Relaxed crystal structures

MnNi3Sn2 (P-3m1), relaxed in r2SCAN:
{"group": "P-3m1", "cell": {"a": 4.32, "c": 5.319}, "sites": [["Mn", "1a", 0, 0, 0], ["Ni", "1b", 0, 0, 0.5], ["Ni", "2d", "1/3", "2/3", 0.7848], ["Sn", "2d", "1/3", "2/3", 0.2874]]}

LiNi3Sn2 (Pnnm), relaxed in r2SCAN:
{"group": "Pnnm", "cell": {"a": 5.292, "b": 7.462, "c": 4.298}, "sites": [["Li", "2a", 0, 0, 0], ["Ni", "2d", 0, 0.5, 0.5], ["Ni", "4g", 0.7262, 0.3321, 0], ["Sn", "4g", 0.2292, 0.3366, 0]]}

LiNi5Sn3 (P6322), relaxed in r2SCAN:
{"group": "P6_322", "cell": {"a": 7.425, "c": 5.252}, "sites": [["Li", "2c", "1/3", "2/3", 0.25], ["Ni", "2b", 0, 0, 0.25], ["Ni", "2d", "1/3", "2/3", 0.75], ["Ni", "6g", 0.6717, 0, 0], ["Sn", "6g", 0.3352, 0, 0]]}

LiNi5Sn3 (P63/mcm), relaxed in r2SCAN:
{"group": "P6_3/mcm", "cell": {"a": 7.444, "c": 5.258}, "sites": [["Li", "2b", 0, 0, 0], ["Ni", "4d", "1/3", "2/3", 0], ["Ni", "6g", 0.3309, 0, 0.25], ["Sn", "6g", 0.6602, 0, 0.25]]}

LiNi5Sn3 (P3m1), relaxed in r2SCAN:
{"group": "P3m1", "cell": {"a": 4.286, "c": 7.906}, "sites": [["Sn", "1a", 0, 0, 0], ["Ni", "1b", "1/3", "2/3", 0.1697], ["Sn", "1c", "2/3", "1/3", 0.2535], ["Ni", "1a", 0, 0, 0.3506], ["Sn", "1b", "1/3", "2/3", 0.5188], ["Ni", "1c", "2/3", "1/3", 0.5821], ["Li", "1a", 0, 0, 0.6801], ["Ni", "1b", "1/3", "2/3", 0.845], ["Ni", "1c", "2/3", "1/3", 0.9008]]}

LiNi5Sn3 (Cmcm), relaxed in r2SCAN:
{"group": "Cmcm", "cell": {"a": 12.973, "b": 7.33, "c": 5.205}, "sites": [["Li", "4c", 0, 0.2997, 0.25], ["Ni", "4a", 0, 0, 0], ["Ni", "8e", 0.338, 0, 0], ["Ni", "8g", 0.1515, 0.8402, 0.25], ["Sn", "4c", 0, 0.6455, 0.25], ["Sn", "8g", 0.3197, 0.6724, 0.25]]}
